Relaxed surfaces of Al23B50 (P-1)

Miller indices refer to the conventional cell with roughly a = 6.1 Å, b = 10.2 Å, c = 10.2 Å, alpha = 95.8°, beta = 96.8°, gamma = 95.7°. A slab's termination, or an adsorbate's site, needn't be the most stable one. Unless it was free, the lattice is the bulk crystal's, which may come from another functional.

A (01-1) slab (46 Al and 100 B atoms), relaxed in r2SCAN with the first 67 atoms held:
146
Lattice="6.1005 0 0 2.1826 13.5213 0 0 0 29.1955" pbc="T T F"
Al 5.612 1.093 11.197
B 3.286 7.059 11.339
B 4.014 11.562 11.345
B 1.825 1.015 11.631
Al 5.638 4.029 11.555
B 3.286 10.031 11.633
Al 5.595 7.011 11.824
B 1.823 3.989 11.946
B 3.281 13.004 11.948
B 1.813 6.968 12.225
Al 5.622 9.975 12.17
B 1.097 2.455 12.25
Al 5.587 12.951 12.42
B 1.091 5.434 12.551
B 1.819 9.938 12.555
Al 3.347 2.463 12.755
B 7.915 12.918 12.847
B 7.189 8.402 12.856
Al 3.34 5.333 13.058
B 5.733 2.364 13.161
B 7.188 11.38 13.159
Al 3.335 8.396 13.374
B 4.993 0.827 13.452
B 5.73 5.34 13.46
Al 3.344 11.275 13.66
B 5.011 3.805 13.77
B 5.726 8.309 13.763
Al 1.213 0.872 13.932
B 4.978 6.779 14.049
B 5.72 11.286 14.067
B 3.547 0.732 14.377
B 5.003 9.749 14.376
Al 1.214 6.731 14.524
B 3.526 3.713 14.672
B 4.981 12.73 14.672
B 2.808 2.176 14.981
B 3.55 6.683 14.999
Al 7.315 12.59 15.116
B 2.802 5.153 15.285
B 3.517 9.657 15.278
Al 5.184 2.187 15.388
B 2.798 8.122 15.588
B 3.535 12.635 15.596
Al 5.194 5.066 15.674
B 1.341 2.082 15.89
B 2.795 11.098 15.887
Al 5.188 8.129 15.99
B 0.613 0.544 16.201
B 1.339 5.06 16.192
Al 5.181 10.999 16.293
B 0.608 3.524 16.493
B 1.336 8.028 16.497
Al 2.941 0.511 16.628
B 6.715 6.494 16.823
B 7.431 11.007 16.798
Al 2.906 3.487 16.878
B 5.247 0.458 17.101
B 6.705 9.473 17.102
Al 2.933 6.451 17.224
B 5.242 3.431 17.415
B 6.703 12.447 17.417
Al 2.891 9.433 17.493
B 4.514 1.9 17.704
B 5.242 6.403 17.709
Al 2.916 12.369 17.851
B 4.509 4.869 18.009
B 5.239 9.376 18.018
Al 2.364 13.486 7.009
B 4.624 10.486 7.223
Al 4.021 6.961 7.415
B 3.842 9.063 7.394
Al 6.183 11.974 7.54
Al 6.321 5.849 7.588
B 4.584 13.459 7.621
B 3.865 11.95 7.746
B 2.441 2.899 7.887
B 1.661 1.412 8.013
Al 6.069 8.99 7.959
B 2.352 5.874 8.105
Al 3.939 1.386 8.262
B 1.652 4.328 8.31
B 2.301 8.877 8.261
Al 3.92 4.303 8.642
B 1.618 7.35 8.611
B 2.259 11.846 8.562
B 6.177 1.306 8.867
B 7.672 10.314 8.899
B 6.205 4.255 9.21
Al 3.878 10.204 9.324
B 7.707 13.282 9.285
B 5.479 2.736 9.524
B 6.213 7.246 9.547
Al 3.909 13.213 9.686
B 5.497 5.712 9.85
Al 1.655 2.699 9.946
B 6.246 10.216 9.917
B 5.512 8.687 10.2
B 6.229 13.192 10.172
Al 1.76 5.697 10.256
B 4.047 2.636 10.488
Al 1.763 8.617 10.522
B 5.495 11.659 10.471
B 3.314 1.107 10.77
B 4.039 5.611 10.76
Al 7.787 11.603 10.841
B 3.311 4.082 11.061
B 4.029 8.59 11.055
Al 0.745 1.849 18.207
B 4.492 7.849 18.295
B 5.216 12.352 18.262
Al 6.824 4.81 18.506
B 3.037 1.812 18.576
B 4.496 10.816 18.567
Al 6.776 7.841 18.819
B 2.304 0.275 18.858
B 3.025 4.786 18.891
B 3.004 7.751 19.146
Al 6.869 10.777 19.127
B 2.3 3.251 19.17
Al 4.704 0.218 19.435
B 2.26 6.232 19.44
B 3.062 10.716 19.537
Al 4.683 3.176 19.746
B 0.854 0.173 19.8
B 2.329 9.201 19.847
Al 4.657 6.143 19.985
B 0.842 3.15 20.124
B 2.329 12.173 20.138
B 6.24 1.611 20.451
B 6.916 6.124 20.468
B 6.223 4.586 20.777
B 6.909 9.117 20.78
Al 4.599 12.148 20.751
Al 4.506 9.323 20.857
B 6.874 12.092 21.005
B 6.202 7.595 21.092
Al 2.386 1.531 21.164
B 6.162 10.6 21.198
B 4.674 1.517 21.302
B 3.897 0.017 21.445
Al 2.392 4.459 21.381
Al 2.423 7.445 21.39
B 4.659 4.457 21.633
B 3.895 2.957 21.768
B 4.603 7.392 21.805
B 3.915 5.955 22.046
